Relaxed structures: R-3m PtCoO2(01-12) on Pm-3m SrTiO3(110)

4 cells of PtCoO2(01-12) on 3 of SrTiO3(110), with [2-1-10] along [1-10]; the film is strained by −2.0% and −5.0% in the plane and +3.5% along its normal. The learned potential PET-MAD placed the film on the substrate, for up to three pairs of terminations. DFT then relaxed up to 6 Å on each side of the interface, with the rest of the substrate held and the rest of the film rigid, and the same atoms of each slab alone.

The interface (20 Co, 103 O, 20 Pt, 21 Sr and 21 Ti atoms), relaxed in r2SCAN+rVV10:
185
Lattice="0 5.5182 0 -11.7059 0 0 0 0 44.8" pbc="T T F"
O -9.752 4.438 6.929
O -5.85 4.438 6.929
O -1.948 4.438 6.929
O -11.704 2.602 7.835
O -7.802 2.602 7.835
O -3.9 2.602 7.835
Sr -11.704 0.075 8.011
Sr -7.802 0.075 8.011
Sr -3.901 0.075 8.011
Ti -9.754 3.034 7.958
Ti -5.852 3.034 7.958
Ti -1.95 3.034 7.958
O -9.754 1.203 9.248
O -5.852 1.203 9.248
O -1.95 1.203 9.248
O -9.755 3.964 9.508
O -5.854 3.964 9.508
O -1.952 3.964 9.508
Ti -9.753 0.065 10.735
Ti -5.851 0.065 10.735
Ti -1.949 0.065 10.735
O -7.804 5.502 10.743
O -3.902 5.502 10.743
O 0 5.502 10.743
Sr -11.705 2.793 10.781
Sr -7.803 2.793 10.781
Sr -3.901 2.793 10.781
O -9.755 1.38 12.128
O -5.853 1.38 12.128
O -1.951 1.38 12.128
O -9.755 4.139 12.128
O -5.853 4.139 12.128
O -1.951 4.139 12.128
Sr -7.804 0 13.507
Sr -3.902 0 13.507
Sr 0 0 13.507
Ti -9.755 2.759 13.507
O -7.804 2.759 13.507
Ti -5.853 2.759 13.507
O -3.902 2.759 13.507
Ti -1.951 2.759 13.507
O 0 2.759 13.507
O -9.755 1.38 14.887
O -5.853 1.38 14.887
O -1.951 1.38 14.887
O -9.755 4.139 14.887
O -5.853 4.139 14.887
O -1.951 4.139 14.887
Ti -9.755 0 16.266
O -7.804 0 16.266
Ti -5.853 0 16.266
O -3.902 0 16.266
Ti -1.951 0 16.266
O 0 0 16.266
Sr -7.804 2.759 16.266
Sr -3.902 2.759 16.266
Sr 0 2.759 16.266
O -9.755 1.38 17.646
O -5.853 1.38 17.646
O -1.951 1.38 17.646
O -9.755 4.139 17.646
O -5.853 4.139 17.646
O -1.951 4.139 17.646
Sr -7.804 0 19.026
Sr -3.902 0 19.026
Sr 0 0 19.026
Ti -9.755 2.759 19.026
O -7.804 2.759 19.026
Ti -5.853 2.759 19.026
O -3.902 2.759 19.026
Ti -1.951 2.759 19.026
O 0 2.759 19.026
O -5.856 4.173 20.293
O -5.863 1.404 20.436
O -1.947 4.129 20.381
O -9.761 4.153 20.369
O -9.786 1.411 20.498
O -1.909 1.389 20.468
Ti -5.877 0 21.746
Sr -7.797 2.744 21.736
Sr -3.891 2.734 21.719
O -7.833 5.476 21.745
O -3.878 5.516 21.726
Ti -9.773 0.018 21.801
Ti -1.934 0.016 21.791
Sr -0.019 2.758 21.816
O -11.704 5.407 21.782
O -5.815 3.866 22.882
O -9.717 3.983 23.072
O -2.018 3.961 23.088
O -5.899 1.073 23.231
O -1.841 1.147 23.338
O -9.846 1.131 23.4
O -7.773 2.522 24.324
Sr -3.956 5.491 24.303
O -3.941 2.366 24.376
Ti -5.84 2.846 24.436
O -11.704 2.821 24.543
Ti -9.715 2.865 24.489
Sr -7.75 5.452 24.504
Ti -2.026 2.86 24.553
Sr -0.045 5.483 24.654
O -5.688 4.271 25.424
O -2.65 4.117 25.666
O -9.357 4.016 25.849
O -1.365 2.535 26.907
O -7.267 2.589 27.01
O -1.309 5.449 27.015
O -7.293 5.451 26.996
Co -8.345 4.008 27.544
Co -2.373 4.006 27.499
Co -2.412 1.235 27.629
Co -8.293 1.268 27.679
Pt -11.253 2.594 27.654
Pt -5.428 2.612 27.671
Pt -5.435 5.394 27.656
Pt -11.23 5.398 27.753
O -3.524 2.635 28.175
O -3.525 5.357 28.188
O -9.4 2.642 28.266
O -9.374 5.382 28.278
O -1.911 1.237 29.428
O -7.751 3.998 29.398
O -1.904 3.987 29.384
O -7.76 1.242 29.462
Pt -5.904 1.231 30.046
Co -8.834 2.629 30.044
Co -2.986 2.621 30.004
Co -8.827 5.369 30.047
Co -2.982 5.362 30.008
Pt -0.068 1.244 30.075
Pt -5.913 3.993 30.055
Pt -0.069 3.987 30.061
O -4.053 1.231 30.648
O -9.915 1.239 30.671
O -9.916 3.998 30.664
O -4.058 3.992 30.65
O -2.425 2.613 31.838
O -2.424 5.371 31.84
O -8.275 2.615 31.855
O -8.275 5.371 31.859
Co -9.352 1.233 32.465
Co -3.499 1.233 32.465
Pt -6.426 2.613 32.465
Pt -0.573 2.613 32.465
Co -9.352 3.992 32.465
Co -3.499 3.992 32.465
Pt -6.426 5.372 32.465
Pt -0.573 5.372 32.465
O -10.429 2.613 33.075
O -4.576 2.613 33.075
O -10.429 5.372 33.075
O -4.576 5.372 33.075
O -8.786 1.232 34.256
O -2.933 1.232 34.256
O -8.786 3.992 34.256
O -2.933 3.992 34.256
Pt -6.929 1.232 34.848
Pt -1.076 1.232 34.848
Pt -6.929 3.991 34.848
Pt -1.076 3.991 34.848
Co -9.852 2.611 34.89
Co -3.999 2.611 34.89
Co -9.852 5.37 34.89
Co -3.999 5.37 34.89
O -10.929 1.232 35.498
O -5.076 1.232 35.498
O -10.929 3.991 35.498
O -5.076 3.991 35.498
O -9.287 2.61 36.693
O -3.433 2.61 36.693
O -9.287 5.369 36.693
O -3.433 5.369 36.693
Pt -7.399 2.612 37.237
Pt -1.546 2.612 37.237
Pt -7.399 5.371 37.237
Pt -1.546 5.371 37.237
Co -10.427 1.229 37.295
Co -4.574 1.229 37.295
Co -10.427 3.988 37.295
Co -4.574 3.988 37.295
O -11.438 2.609 37.93
O -5.585 2.609 37.93
O -11.438 5.368 37.93
O -5.585 5.368 37.93

The strained slab of R-3m PtCoO2(01-12) alone (20 Co, 40 O and 20 Pt atoms), relaxed in r2SCAN+rVV10:
80
Lattice="0 5.5182 0 -11.7059 0 0 0 0 24" pbc="T T F"
O -7.206 2.575 6.528
O -1.353 2.575 6.528
O -7.206 5.334 6.528
O -1.353 5.334 6.528
Co -8.217 1.196 7.152
Co -2.364 1.196 7.152
Pt -11.236 2.575 7.205
Pt -5.383 2.575 7.205
Co -8.217 3.955 7.152
Co -2.364 3.955 7.152
Pt -11.236 5.335 7.205
Pt -5.383 5.335 7.205
O -9.349 2.575 7.759
O -3.496 2.575 7.759
O -9.349 5.334 7.759
O -3.496 5.334 7.759
O -7.731 1.196 8.963
O -1.878 1.196 8.963
O -7.731 3.955 8.963
O -1.878 3.955 8.963
Pt -5.886 1.196 9.591
Pt -0.033 1.196 9.591
Co -8.81 2.575 9.562
Co -2.957 2.575 9.562
Pt -5.886 3.955 9.591
Pt -0.033 3.955 9.591
Co -8.81 5.334 9.562
Co -2.957 5.334 9.562
O -9.887 1.196 10.194
O -4.034 1.196 10.194
O -9.887 3.955 10.194
O -4.034 3.955 10.194
O -8.25 2.575 11.386
O -2.397 2.575 11.386
O -8.25 5.334 11.386
O -2.397 5.334 11.386
Co -9.326 1.195 12.002
Co -3.473 1.195 12.002
Pt -6.4 2.575 12.002
Pt -0.547 2.575 12.002
Co -9.326 3.954 12.002
Co -3.473 3.954 12.002
Pt -6.4 5.334 12.002
Pt -0.547 5.334 12.002
O -10.403 2.575 12.612
O -4.55 2.575 12.612
O -10.403 5.334 12.612
O -4.55 5.334 12.612
O -8.759 1.194 13.793
O -2.906 1.194 13.793
O -8.759 3.954 13.793
O -2.906 3.954 13.793
Pt -6.903 1.193 14.385
Pt -1.05 1.193 14.385
Co -9.826 2.573 14.427
Co -3.973 2.573 14.427
Pt -6.903 3.953 14.385
Pt -1.05 3.953 14.385
Co -9.826 5.332 14.427
Co -3.973 5.332 14.427
O -10.903 1.194 15.035
O -5.05 1.194 15.035
O -10.903 3.953 15.035
O -5.05 3.953 15.035
O -9.26 2.572 16.23
O -3.407 2.572 16.23
O -9.26 5.331 16.23
O -3.407 5.331 16.23
Co -10.401 1.191 16.832
Co -4.548 1.191 16.832
Pt -7.373 2.574 16.774
Pt -1.52 2.574 16.774
Co -10.401 3.95 16.832
Co -4.548 3.95 16.832
Pt -7.373 5.333 16.774
Pt -1.52 5.333 16.774
O -11.412 2.571 17.467
O -5.559 2.571 17.467
O -11.412 5.33 17.467
O -5.559 5.33 17.467
